Relaxed crystal structures

YAsTe (Pnma), relaxed in r2SCAN:
{"group": "Pnma", "cell": {"a": 7.559, "b": 4.059, "c": 9.96}, "sites": [["Y", "4c", 0.2308, 0.25, 0.1583], ["As", "4c", 0.0952, 0.25, 0.4607], ["Te", "4c", 0.0854, 0.25, 0.8511]]}

YAsTe (Pnma), no spin, relaxed in r2SCAN:
{"group": "Pnma", "cell": {"a": 7.559, "b": 4.058, "c": 9.96}, "sites": [["Y", "4c", 0.231, 0.25, 0.1584], ["As", "4c", 0.0952, 0.25, 0.4608], ["Te", "4c", 0.0851, 0.25, 0.8511]]}
